Relaxed structures from a DFT study of an O vacancy holding one H in amorphous In-Ga oxide (In:Ga = 1:1)

They can include metastable forms and reference structures, such as a clean host or a free molecule. Learned potentials proposed many of the starting structures, and made any amorphous part.

A periodic cell (Ga36HIn36O107, charge -1), relaxed in r2SCAN:
180
Lattice="13.1988 0 0 0 13.1988 0 0 0 13.1988" pbc="T T T"
O 6.345 3.483 0.079
Ga 7.443 12.241 0.106
In 12.296 9.581 0.246
In 7.027 7.551 0.28
In 4.842 10.027 0.258
Ga 10.509 12.947 0.356
Ga 6.02 1.641 0.513
O 0.683 3.79 0.452
Ga 5.104 4.754 0.508
O 9.016 6.868 0.61
O 2.365 6.156 0.651
O 2.988 9.026 0.701
O 11.774 11.672 0.858
O 1.505 11.874 1.037
In 8.872 2.892 1.237
O 10.937 3.451 1.186
O 12.911 1.112 1.282
In 12.415 4.922 1.338
O 6.521 9.237 1.378
O 5.834 6.13 1.534
O 9.85 0.963 1.592
O 4.779 0.933 1.732
O 4.003 11.207 1.667
Ga 13.146 12.53 1.73
O 3.902 4.014 1.79
O 0.515 9.394 1.815
O 10.664 9.051 1.879
Ga 2.295 10.313 1.896
O 7.099 12.191 1.904
O 12.028 6.802 1.986
O 7.229 1.916 2.125
Ga 10.143 7.222 2.091
Ga 11.732 2.168 2.249
Ga 4.01 2.321 2.609
In 2.938 5.866 2.632
O 8.277 4.209 2.845
Ga 0.011 7.974 2.897
In 5.225 12.255 2.914
O 12.878 3.586 3.047
Ga 6.908 9.33 3.134
In 8.364 0.25 3.163
O 2.387 1.773 3.305
Ga 5.949 6.328 3.404
O 1.187 6.695 3.485
O 13.005 12.326 3.525
O 4.279 7.116 3.635
O 9.993 12.186 3.617
Ga 6.961 3.104 3.665
Ga 9.456 5.348 3.732
In 10.523 10.149 3.654
O 2.416 10.16 3.748
O 11.257 1.536 3.845
Ga 1.265 3.163 3.8
O 7.214 7.598 3.753
O 5.164 2.557 4.044
O 5.557 10.196 4.018
O 2.521 4.463 4.199
O 8.381 9.896 4.181
H 10.305 8.267 4.251
O 12.666 8.961 4.352
Ga 11.462 12.955 4.454
O 8.051 1.885 4.617
O 6.143 4.867 4.558
O 6.946 12.542 4.612
O 4.221 12.948 4.63
In 3.978 8.989 4.722
In 0.656 10.774 4.709
O 10.542 4.352 4.899
In 2.462 0.761 5.208
In 8.829 7.936 5.3
O 0.78 2.303 5.423
In 11.888 2.729 5.438
In 4.266 3.779 5.497
In 1.401 6.23 5.538
O 11.564 10.984 5.453
O 8.539 5.899 5.572
O 2.555 8.012 5.829
In 7.447 10.821 5.806
Ga 5.621 13.127 5.775
O 1.349 12.43 5.904
O 11.529 0.492 6.123
O 13.192 4.712 6.276
Ga 7.75 1.931 6.422
Ga 6.892 5.291 6.435
In 12.136 9.041 6.492
O 3.217 2.196 6.592
Ga 9.712 4.471 6.559
O 5.498 6.802 6.629
O 5.966 1.455 6.696
O 2.886 5.071 6.675
O 5.045 9.611 6.654
O 8.052 3.69 6.754
O 10.316 8.187 6.801
O 0.796 10.096 6.768
O 7.685 8.894 6.894
O 5.455 4.28 7.134
O 0.244 7.398 7.078
O 10.904 3.077 7.236
In 1.51 3.387 7.231
O 9.05 11.329 7.236
O 6.278 11.923 7.202
In 11.058 12.101 7.304
O 3.696 12.598 7.417
Ga 6.032 8.298 7.531
Ga 1.89 8.69 7.45
Ga 1.848 11.675 7.502
O 8.71 0.969 7.644
Ga 4.079 6.086 7.662
Ga 4.675 11.018 7.847
In 12.329 5.791 7.942
O 10.266 5.504 8.017
O 2.94 10.236 8.137
In 4.496 1.213 8.251
In 9.413 9.368 8.286
O 11.502 10.242 8.298
Ga 10.219 1.835 8.365
O 7.291 5.618 8.382
O 2.948 7.4 8.4
In 7.841 12.459 8.7
O 0.953 4.81 8.802
O 11.279 0.392 8.88
O 1.076 2.136 8.983
Ga 5.891 4.258 8.974
Ga 8.877 6.112 9.105
O 0.948 12.124 9.072
O 4.458 3.005 9.214
O 4.6 5.568 9.39
O 5.884 8.2 9.355
O 1.108 9.015 9.441
O 6.256 0.413 9.655
In 1.486 6.848 9.741
O 9.341 7.787 9.667
O 8.25 10.53 9.735
O 4.976 10.833 9.729
Ga 1.501 0.539 9.842
O 12.512 6.777 9.848
O 9.618 2.571 9.938
O 3.345 0.605 9.993
In 12.822 10.454 9.961
Ga 0.788 3.625 10.202
In 2.949 9.796 10.25
O 6.79 3.467 10.419
O 8.898 13.099 10.433
Ga 10.738 0.027 10.599
In 6.597 9.65 10.699
In 7.806 1.631 10.815
O 11.181 11.455 10.81
O 8.986 5.431 10.877
In 4.913 6.92 10.859
O 12.408 3.156 11.035
In 4.842 12.646 11.045
In 3.972 2.67 11.154
O 2.908 7.792 11.216
In 10.494 3.882 11.34
O 1.113 5.463 11.361
O 1.924 2.941 11.542
In 9.547 10.376 11.515
O 0.968 0.26 11.633
Ga 12.71 6.476 11.655
Ga 7.443 4.476 11.824
In 9.69 7.274 11.819
O 3.22 11.262 11.758
O 11.011 8.899 11.938
O 0.477 10.456 11.898
O 8.127 8.834 12.001
O 6.418 5.986 12.098
O 5.411 8.533 12.118
O 11.194 0.843 12.19
O 3.927 4.596 12.235
O 4.839 1.207 12.251
O 6.166 11.347 12.259
O 8.801 3.32 12.429
O 11.318 5.62 12.435
Ga 1.554 11.849 12.381
In 0.02 1.936 12.57
Ga 2.091 4.598 12.734
O 0.267 7.78 12.692
O 7.425 0.82 12.777
Ga 2.082 7.772 12.961
O 9.18 11.731 13.055

A periodic cell (Ga36HIn36O107, charge -1), relaxed in HSE06:
180
Lattice="13.1988 0 0 0 13.1988 0 0 0 13.1988" pbc="T T T"
O 6.287 3.479 0.05
Ga 7.414 12.25 0.089
In 12.3 9.582 0.237
In 7.034 7.532 0.284
In 4.873 9.998 0.288
O 0.645 3.785 0.404
Ga 10.469 12.927 0.361
Ga 5.992 1.648 0.51
Ga 5.07 4.745 0.532
O 9.02 6.879 0.621
O 2.346 6.153 0.661
O 2.998 9.022 0.683
O 11.743 11.662 0.858
O 1.475 11.859 1.003
O 10.981 3.401 1.212
O 12.942 1.101 1.254
In 8.923 2.843 1.287
In 12.393 4.94 1.266
O 6.533 9.204 1.388
O 5.848 6.11 1.538
O 9.727 0.879 1.582
O 3.976 11.227 1.605
O 4.746 0.966 1.737
Ga 13.126 12.515 1.706
O 3.88 4.035 1.825
O 0.514 9.376 1.79
O 10.675 9.037 1.908
Ga 2.284 10.31 1.86
O 7.034 12.206 1.883
O 12.036 6.789 1.989
O 7.202 1.938 2.112
Ga 10.151 7.214 2.104
Ga 11.924 2.242 2.283
Ga 4 2.344 2.639
In 2.917 5.882 2.644
O 8.328 4.165 2.88
Ga 0.004 7.978 2.896
In 5.168 12.249 2.889
O 12.966 3.654 3.014
In 8.308 0.218 3.147
Ga 6.878 9.322 3.159
O 2.384 1.824 3.37
Ga 5.947 6.324 3.411
O 1.202 6.736 3.512
O 12.976 12.286 3.495
O 4.277 7.113 3.625
O 9.946 12.165 3.641
Ga 6.968 3.094 3.665
In 10.509 10.139 3.656
O 2.403 10.161 3.714
O 11.337 1.511 3.79
Ga 9.493 5.312 3.766
O 7.197 7.6 3.782
Ga 1.277 3.221 3.888
O 5.474 10.188 3.931
O 5.16 2.602 4.057
O 2.539 4.511 4.246
O 8.362 9.886 4.185
H 10.3 8.27 4.27
O 12.664 8.986 4.34
Ga 11.441 12.923 4.416
O 8.024 1.839 4.609
O 6.168 4.879 4.569
O 6.937 12.499 4.63
O 4.226 12.969 4.605
In 3.955 8.99 4.698
In 0.667 10.783 4.687
O 10.578 4.294 4.927
In 2.492 0.787 5.227
In 8.823 7.927 5.309
O 11.551 10.994 5.449
O 0.744 2.342 5.47
In 11.839 2.607 5.489
In 4.284 3.804 5.525
O 8.581 5.891 5.583
In 1.429 6.26 5.557
O 2.568 8.026 5.842
In 7.581 10.873 5.83
Ga 5.596 13.057 5.799
O 1.377 12.447 5.872
O 11.491 0.474 6.084
O 0.048 4.79 6.305
Ga 7.732 1.911 6.414
Ga 6.926 5.267 6.442
In 12.138 9.066 6.469
O 3.207 2.225 6.602
Ga 9.746 4.451 6.577
O 5.019 9.588 6.642
O 5.965 1.397 6.696
O 8.086 3.666 6.719
O 2.923 5.088 6.707
O 5.533 6.782 6.67
O 0.808 10.121 6.737
O 10.32 8.222 6.793
O 7.703 8.921 6.889
O 5.509 4.235 7.141
O 0.25 7.456 7.083
In 1.51 3.432 7.244
O 6.316 11.867 7.213
O 10.901 3.042 7.276
O 9.09 11.345 7.276
In 11.08 12.106 7.309
O 3.761 12.603 7.362
Ga 6.05 8.317 7.51
Ga 1.882 8.71 7.453
Ga 1.85 11.683 7.471
O 8.68 0.971 7.664
Ga 4.093 6.118 7.688
Ga 4.686 10.999 7.834
In 12.36 5.842 7.943
O 10.31 5.504 8.015
O 2.934 10.265 8.126
In 4.509 1.225 8.248
In 9.435 9.364 8.3
O 11.529 10.253 8.278
Ga 10.176 1.828 8.409
O 7.341 5.583 8.381
O 2.946 7.418 8.411
In 7.833 12.448 8.716
O 0.954 4.831 8.824
O 11.247 0.38 8.884
O 1.06 2.159 8.968
Ga 5.917 4.259 8.982
O 0.93 12.16 9.018
Ga 8.915 6.101 9.11
O 4.503 2.992 9.249
O 5.904 8.214 9.341
O 4.634 5.577 9.395
O 1.127 9.044 9.443
O 6.242 0.39 9.662
O 9.369 7.78 9.663
O 8.253 10.517 9.741
O 4.967 10.819 9.722
Ga 1.494 0.559 9.811
O 12.54 6.811 9.845
In 1.5 6.868 9.757
O 3.335 0.599 9.947
In 12.835 10.482 9.935
O 9.594 2.554 9.987
Ga 0.763 3.63 10.199
In 2.97 9.794 10.23
O 6.831 3.472 10.425
O 8.877 13.103 10.427
Ga 10.713 13.19 10.604
In 6.595 9.657 10.698
In 7.765 1.612 10.804
In 4.951 6.942 10.842
O 11.144 11.416 10.766
O 9.014 5.432 10.883
O 12.382 3.161 11.034
In 4.809 12.642 11.037
In 3.95 2.67 11.164
O 2.931 7.795 11.208
In 10.472 3.878 11.364
O 1.111 5.485 11.364
O 1.909 2.947 11.517
In 9.539 10.344 11.528
O 0.955 0.272 11.596
Ga 12.712 6.499 11.646
O 3.171 11.284 11.694
In 9.673 7.264 11.829
Ga 7.428 4.459 11.864
O 0.418 10.494 11.882
O 8.116 8.812 11.987
O 10.983 8.876 11.986
O 6.431 5.996 12.087
O 5.42 8.539 12.113
O 11.184 0.797 12.192
O 4.8 1.192 12.242
O 3.9 4.571 12.262
O 6.136 11.34 12.254
Ga 1.528 11.859 12.349
O 11.344 5.618 12.44
In 13.197 1.924 12.54
O 8.811 3.381 12.513
Ga 2.068 4.598 12.728
O 0.285 7.801 12.666
O 7.377 0.822 12.752
Ga 2.095 7.762 12.952
O 9.141 11.719 13.027

A periodic cell (Ga36HIn36O107, charge +1), relaxed in r2SCAN:
180
Lattice="13.1988 0 0 0 13.1988 0 0 0 13.1988" pbc="T T T"
In 12.584 9.659 0.031
O 6.226 3.407 0.211
In 6.952 7.531 0.213
In 4.819 10.078 0.203
Ga 10.508 12.768 0.259
Ga 6.013 1.531 0.53
O 0.588 3.795 0.503
Ga 4.921 4.668 0.598
O 2.409 6.099 0.66
O 3.008 9.011 0.716
O 8.917 6.878 0.817
O 11.808 11.569 0.825
O 1.481 11.811 0.973
O 12.926 1.101 1.249
O 10.964 3.363 1.238
In 8.925 2.758 1.252
O 6.512 9.254 1.269
In 12.346 4.966 1.382
O 5.696 6.138 1.411
O 9.742 0.75 1.456
O 4.741 0.939 1.748
O 3.978 11.215 1.657
O 7.032 12.082 1.711
Ga 13.141 12.517 1.682
O 0.479 9.392 1.8
O 3.785 3.962 1.891
O 11.925 6.934 1.917
Ga 2.296 10.294 1.891
O 7.274 1.763 2.245
Ga 11.943 2.236 2.32
Ga 10.046 6.904 2.265
Ga 3.937 2.277 2.679
O 8.165 4.151 2.73
In 2.836 5.883 2.67
Ga 13.119 8.027 2.923
In 5.197 12.29 2.876
In 8.401 13.147 2.92
Ga 6.909 9.374 3.001
O 12.916 3.679 3.118
H 10.014 5.592 3.162
Ga 5.817 6.351 3.282
O 2.316 1.787 3.369
O 9.918 8.289 3.392
O 1.091 6.752 3.52
O 4.187 7.2 3.545
O 13.077 12.473 3.482
Ga 6.75 3.106 3.563
O 7.066 7.627 3.649
O 10.071 12.122 3.614
O 2.378 10.123 3.748
O 11.228 1.594 3.82
Ga 1.265 3.213 3.932
O 5.533 10.227 3.95
O 5.103 2.351 4.151
O 5.853 4.781 4.21
O 8.225 10.027 4.16
In 10.428 10.146 4.215
Ga 8.969 4.449 4.343
O 2.497 4.54 4.29
O 12.545 9.101 4.314
O 6.95 12.712 4.424
Ga 11.497 13.012 4.433
In 3.959 8.995 4.699
In 0.646 10.889 4.663
O 4.251 12.921 4.674
O 7.942 2.894 5.021
In 8.651 7.856 5.076
In 2.505 0.766 5.245
O 10.541 4.202 5.248
O 0.798 2.31 5.521
O 8.362 5.831 5.508
In 1.5 6.195 5.537
O 11.769 11.262 5.486
Ga 5.743 0.218 5.611
In 11.908 2.627 5.623
In 4.43 3.837 5.553
In 6.957 10.713 5.64
O 2.745 7.877 5.936
O 1.317 12.488 5.911
O 11.45 0.638 6.113
O 10.245 8.848 6.097
O 0.158 4.732 6.337
In 12.262 9.041 6.505
O 3.3 2.222 6.589
O 5.186 9.612 6.614
O 3.092 5.03 6.743
O 5.588 6.745 6.675
O 7.715 8.984 6.741
O 0.927 10.066 6.66
O 5.988 1.557 6.782
Ga 7.599 2.505 6.803
Ga 7.157 5.511 6.938
Ga 10.021 4.511 6.992
O 0.316 7.433 7.061
O 6.237 12.064 7.059
O 5.909 4.101 7.215
O 9.153 11.593 7.172
In 1.638 3.384 7.299
In 11.182 12.232 7.335
O 3.62 12.589 7.434
Ga 1.943 8.676 7.462
Ga 1.882 11.659 7.453
O 11.208 3.206 7.646
O 8.361 4.057 7.56
Ga 4.077 6.276 7.647
Ga 6.278 8.203 7.618
O 8.646 1.284 7.729
O 10.532 6.049 7.824
Ga 4.701 11.043 7.769
In 12.573 5.775 8.012
In 9.401 9.658 7.963
O 2.998 10.208 8.082
O 11.624 10.289 8.138
In 4.447 1.143 8.247
O 7.676 6.72 8.246
Ga 10.221 1.915 8.531
O 2.958 7.425 8.5
In 7.831 12.562 8.528
O 11.299 0.45 8.931
O 1.121 4.814 8.875
O 1.061 2.138 9
O 0.913 12.133 8.978
Ga 5.603 4.022 9.069
Ga 9.299 6.718 9.098
O 4.157 2.947 9.247
O 4.765 5.615 9.287
O 5.657 8.34 9.337
O 1.171 9.013 9.407
O 9.849 8.399 9.534
O 6.21 0.466 9.578
O 8.125 10.58 9.572
O 4.982 10.908 9.649
Ga 1.441 0.515 9.812
In 12.902 10.48 9.814
O 12.579 6.752 9.919
In 1.535 6.87 9.869
O 3.293 0.551 10.025
O 9.561 2.578 10.113
Ga 0.75 3.611 10.229
In 3.068 9.752 10.186
O 8.868 13.08 10.323
O 6.702 3.433 10.44
Ga 10.692 13.096 10.581
In 7.759 1.576 10.735
O 9.398 5.75 10.667
In 6.594 9.692 10.651
O 11.184 11.322 10.675
In 4.984 6.941 10.813
O 12.335 3.209 11.032
In 4.863 12.606 10.982
In 3.785 2.47 11.227
O 2.988 7.752 11.234
In 9.591 10.099 11.216
In 10.438 4.008 11.333
O 1.124 5.412 11.417
O 0.949 0.232 11.604
O 1.79 2.859 11.616
Ga 12.75 6.43 11.721
O 0.593 10.497 11.732
O 8.145 8.61 11.837
O 3.301 11.201 11.761
Ga 7.173 4.311 12.005
O 6.465 5.974 11.993
O 11.209 0.704 12.148
In 9.784 7.18 12.149
O 5.421 8.565 12.081
O 6.189 11.327 12.158
O 4.865 1.104 12.251
O 3.859 4.413 12.276
O 10.968 8.857 12.273
Ga 1.647 11.872 12.329
In 13.102 1.905 12.53
O 8.775 3.64 12.565
O 11.376 5.624 12.6
O 0.39 7.793 12.616
O 7.466 0.84 12.747
Ga 2.027 4.515 12.799
O 9.207 11.579 12.814
Ga 2.189 7.715 12.975
Ga 7.522 12.188 13.132

A periodic cell (Ga36HIn36O107, charge +1), relaxed in HSE06:
180
Lattice="13.1988 0 0 0 13.1988 0 0 0 13.1988" pbc="T T T"
In 12.587 9.663 0.013
O 6.209 3.4 0.217
In 6.962 7.52 0.213
In 4.844 10.065 0.222
Ga 10.496 12.761 0.248
Ga 5.992 1.528 0.519
O 0.572 3.81 0.484
Ga 4.91 4.662 0.611
O 2.424 6.107 0.657
O 3.015 9.027 0.694
O 8.923 6.89 0.831
O 11.803 11.571 0.811
O 1.478 11.813 0.953
O 12.93 1.1 1.226
In 8.938 2.758 1.277
O 10.968 3.355 1.254
O 6.516 9.228 1.282
O 9.706 0.732 1.435
In 12.332 4.963 1.37
O 5.713 6.122 1.414
O 3.988 11.213 1.65
O 7.006 12.096 1.686
Ga 13.136 12.515 1.66
O 4.736 0.964 1.761
O 0.479 9.385 1.77
O 3.783 3.978 1.917
O 11.927 6.919 1.934
Ga 2.294 10.301 1.865
O 7.281 1.766 2.253
Ga 11.987 2.247 2.315
Ga 10.048 6.903 2.283
Ga 3.929 2.294 2.698
In 2.823 5.886 2.669
O 8.188 4.131 2.762
Ga 13.123 8.036 2.912
In 5.185 12.305 2.868
In 8.378 13.129 2.899
Ga 6.898 9.346 3.016
O 12.941 3.69 3.095
H 10.025 5.588 3.176
Ga 5.817 6.338 3.284
O 2.314 1.818 3.409
O 9.903 8.291 3.402
O 1.11 6.785 3.522
O 4.185 7.19 3.528
O 13.055 12.446 3.456
Ga 6.757 3.098 3.576
O 10.043 12.107 3.604
O 7.059 7.612 3.671
O 2.367 10.127 3.72
O 11.265 1.576 3.796
Ga 1.256 3.242 3.971
O 5.513 10.198 3.951
O 5.096 2.376 4.157
O 5.861 4.78 4.224
O 8.204 10.016 4.17
In 10.408 10.142 4.215
O 2.488 4.568 4.301
O 12.545 9.119 4.291
Ga 8.96 4.435 4.385
O 6.928 12.691 4.4
Ga 11.48 12.988 4.401
In 0.651 10.902 4.646
In 3.93 8.985 4.658
O 4.255 12.938 4.665
O 7.927 2.893 5.047
In 8.655 7.849 5.083
In 2.524 0.786 5.255
O 10.545 4.175 5.261
O 0.764 2.346 5.547
O 8.372 5.835 5.524
In 1.52 6.222 5.531
O 11.757 11.25 5.47
Ga 5.75 0.189 5.619
In 11.872 2.568 5.625
In 4.449 3.84 5.572
In 6.918 10.673 5.633
O 2.746 7.898 5.924
O 1.345 12.498 5.883
O 11.411 0.6 6.081
O 10.248 8.85 6.094
O 0.198 4.802 6.353
In 12.267 9.082 6.473
O 3.283 2.239 6.599
O 5.198 9.603 6.631
O 0.942 10.089 6.636
O 3.123 5.025 6.748
O 5.605 6.725 6.719
O 7.722 8.973 6.742
O 5.972 1.539 6.779
Ga 7.571 2.516 6.827
Ga 10.058 4.486 7.013
Ga 7.186 5.507 6.969
O 0.316 7.49 7.046
O 6.251 12.045 7.046
O 5.944 4.08 7.249
O 9.16 11.59 7.206
In 1.625 3.414 7.296
In 11.17 12.225 7.324
Ga 1.89 11.668 7.433
O 3.637 12.588 7.43
Ga 1.942 8.689 7.454
O 11.199 3.146 7.635
O 8.389 4.055 7.559
Ga 6.288 8.2 7.624
Ga 4.087 6.263 7.675
O 8.604 1.289 7.761
Ga 4.705 11.037 7.774
O 10.567 6.012 7.857
In 12.611 5.845 8.007
In 9.405 9.658 7.954
O 2.998 10.216 8.075
O 11.645 10.301 8.116
In 4.444 1.145 8.248
O 7.708 6.717 8.264
O 2.942 7.414 8.48
In 7.826 12.547 8.535
Ga 10.191 1.9 8.551
O 11.271 0.432 8.921
O 1.109 4.82 8.884
O 1.057 2.149 8.991
O 0.915 12.146 8.952
Ga 5.611 4.021 9.101
Ga 9.33 6.721 9.105
O 4.191 2.926 9.279
O 4.765 5.61 9.316
O 5.686 8.337 9.348
O 1.188 9.035 9.411
O 9.865 8.412 9.512
O 6.2 0.446 9.581
O 8.122 10.571 9.584
O 4.976 10.898 9.652
Ga 1.437 0.524 9.792
In 12.908 10.493 9.789
O 12.619 6.784 9.919
In 1.557 6.888 9.883
O 3.286 0.55 10.01
O 9.552 2.576 10.135
Ga 0.731 3.611 10.22
In 3.066 9.769 10.176
O 8.86 13.086 10.311
O 6.729 3.434 10.455
O 11.168 11.297 10.641
Ga 10.68 13.069 10.572
In 7.745 1.564 10.718
O 9.44 5.772 10.681
In 6.598 9.695 10.66
In 5.014 6.957 10.813
O 12.321 3.225 11.045
In 4.847 12.6 10.977
In 3.752 2.451 11.236
O 3.014 7.767 11.225
In 9.595 10.077 11.21
In 10.423 4.012 11.343
O 1.138 5.431 11.415
O 0.949 0.245 11.583
O 1.768 2.863 11.602
Ga 12.764 6.44 11.717
O 0.556 10.528 11.717
O 3.274 11.213 11.728
O 8.156 8.596 11.835
Ga 7.169 4.299 12.032
O 6.461 5.965 12.002
O 11.214 0.675 12.132
O 5.443 8.565 12.091
In 9.794 7.177 12.178
O 6.17 11.322 12.157
O 4.829 1.088 12.253
O 3.842 4.369 12.306
O 10.963 8.854 12.29
Ga 1.633 11.881 12.307
In 13.094 1.901 12.511
O 8.783 3.672 12.606
O 11.394 5.636 12.597
O 0.411 7.807 12.597
O 7.43 0.838 12.722
Ga 2.016 4.521 12.795
O 9.194 11.582 12.789
Ga 2.204 7.718 12.965
Ga 7.512 12.193 13.112

A periodic cell (Ga36HIn36O107, charge +1), relaxed in r2SCAN:
180
Lattice="13.1988 0 0 0 13.1988 0 0 0 13.1988" pbc="T T T"
O 6.386 3.541 0.09
Ga 7.404 12.265 0.11
In 4.784 10.058 0.249
In 6.988 7.607 0.26
In 12.276 9.486 0.357
Ga 6.05 1.698 0.473
O 0.704 3.764 0.537
Ga 5.108 4.805 0.461
O 8.952 6.848 0.546
Ga 10.441 12.944 0.474
O 2.402 6.15 0.619
O 2.906 9.056 0.705
O 1.29 11.767 0.999
In 8.845 3.055 1.265
O 6.528 9.325 1.332
O 11.53 11.612 1.296
O 12.797 1.123 1.356
O 10.904 3.466 1.486
O 5.772 6.194 1.534
In 12.516 4.788 1.61
O 3.891 11.301 1.569
O 4.825 0.976 1.671
O 3.916 4.013 1.744
O 9.906 0.97 1.776
O 10.586 8.979 1.759
Ga 13.077 12.562 1.823
O 11.915 6.698 1.852
Ga 2.234 10.329 1.894
O 7.135 12.226 1.933
Ga 10.043 7.19 2.019
O 0.347 9.291 2.045
O 7.262 2.011 2.125
Ga 11.54 2.005 2.433
Ga 4.062 2.336 2.596
In 3.002 5.835 2.598
In 5.182 12.273 2.832
O 8.24 4.364 2.864
Ga 13.079 7.747 2.926
Ga 6.888 9.463 3.105
In 10.527 10.496 3.142
In 8.306 0.375 3.237
O 2.473 1.713 3.325
O 12.925 3.502 3.253
O 1.18 6.518 3.338
Ga 5.888 6.4 3.405
O 12.977 12.557 3.618
Ga 6.951 3.211 3.677
O 4.222 7.163 3.655
O 7.127 7.708 3.721
O 2.35 10.225 3.723
Ga 9.324 5.524 3.804
Ga 1.395 3.08 3.867
O 5.463 10.276 3.873
O 5.189 2.638 4.026
O 8.549 9.867 4.05
O 9.902 12.275 4.068
O 11.261 1.603 4.208
O 2.592 4.443 4.199
O 12.004 10.012 4.528
O 4.413 13.057 4.545
O 8.114 2.04 4.596
O 6.125 4.951 4.564
O 12.327 7.383 4.647
H 11.826 6.549 4.678
In 3.932 9.071 4.696
In 0.662 10.979 4.701
O 7.097 12.585 4.691
Ga 11.487 13.046 4.723
O 10.621 4.718 4.901
In 8.598 8.021 5.247
In 2.707 0.787 5.284
In 12.085 3.208 5.333
O 0.863 2.337 5.527
In 4.282 3.85 5.487
In 1.357 6.296 5.481
O 8.48 5.978 5.572
O 2.42 8.11 5.739
In 8.119 11.149 5.763
O 1.73 12.349 5.862
Ga 5.683 13.002 5.891
O 0 4.8 6.321
In 12.111 8.896 6.339
O 12.146 12.493 6.267
Ga 7.794 1.981 6.401
Ga 6.872 5.336 6.458
O 10.184 8.277 6.511
O 3.307 2.28 6.636
Ga 9.734 4.51 6.553
O 5.54 6.874 6.619
O 4.855 9.596 6.646
O 6.075 1.441 6.678
O 8.076 3.757 6.739
O 2.859 5.173 6.678
O 0.667 10.095 6.702
O 7.663 9.072 6.84
O 10.868 3.015 7.046
O 5.441 4.326 7.144
O 0.293 7.438 7.187
O 6.551 11.744 7.188
O 4.163 12.743 7.19
In 1.589 3.446 7.285
Ga 1.865 8.753 7.423
O 9.423 11.376 7.392
Ga 6.024 8.432 7.471
Ga 1.524 11.622 7.495
O 8.78 0.976 7.583
Ga 4.097 6.182 7.627
Ga 4.7 11.067 7.774
O 10.308 5.496 8.049
In 12.352 5.899 8.035
O 2.85 10.452 8.09
In 11.498 11.935 8.088
In 9.405 9.338 8.212
In 4.631 1.288 8.252
Ga 10.206 1.913 8.345
O 11.574 9.798 8.341
O 7.263 5.644 8.385
O 3.005 7.538 8.368
In 7.908 12.483 8.684
O 0.896 4.887 8.863
O 0.65 12.34 8.897
O 11.364 0.636 9.015
O 1.078 2.24 9.009
Ga 5.845 4.305 8.993
Ga 8.849 6.113 9.085
O 4.411 3.057 9.225
O 5.916 8.258 9.31
O 4.553 5.63 9.368
O 1.174 9.043 9.47
O 9.408 7.778 9.594
O 6.281 0.427 9.655
In 1.585 6.86 9.738
O 8.22 10.547 9.691
O 4.93 10.857 9.689
Ga 1.437 0.576 9.783
O 3.298 0.565 9.88
O 9.539 2.674 9.878
O 12.582 7.046 9.934
In 2.991 9.835 10.167
Ga 0.742 3.649 10.257
In 12.492 9.562 10.253
O 6.747 3.493 10.433
O 11.101 11.438 10.377
O 8.923 13.145 10.455
Ga 10.757 0.069 10.66
In 6.577 9.711 10.673
In 7.76 1.65 10.801
In 4.946 6.982 10.813
O 8.878 5.477 10.853
In 4.776 12.667 11.005
In 3.922 2.676 11.149
O 12.369 3.163 11.122
O 2.932 7.794 11.214
In 10.449 3.961 11.254
O 1.097 5.453 11.385
In 9.502 10.482 11.419
O 0.925 0.267 11.602
O 1.879 2.93 11.595
Ga 12.735 6.454 11.704
O 3.083 11.267 11.71
Ga 7.428 4.509 11.82
In 9.664 7.308 11.762
O 11.035 8.989 11.823
O 8.152 8.879 11.958
O 0.174 10.477 11.987
O 6.353 6.007 12.119
O 5.405 8.595 12.098
O 4.893 1.235 12.181
O 3.911 4.565 12.218
O 11.196 5.721 12.248
O 6.119 11.398 12.249
O 11.238 0.698 12.305
Ga 1.392 11.801 12.307
O 8.839 3.383 12.447
In 0.026 1.928 12.634
O 0.274 7.805 12.702
O 7.476 0.851 12.8
Ga 2.094 4.577 12.766
Ga 2.108 7.749 12.946
O 9.164 11.733 13.064
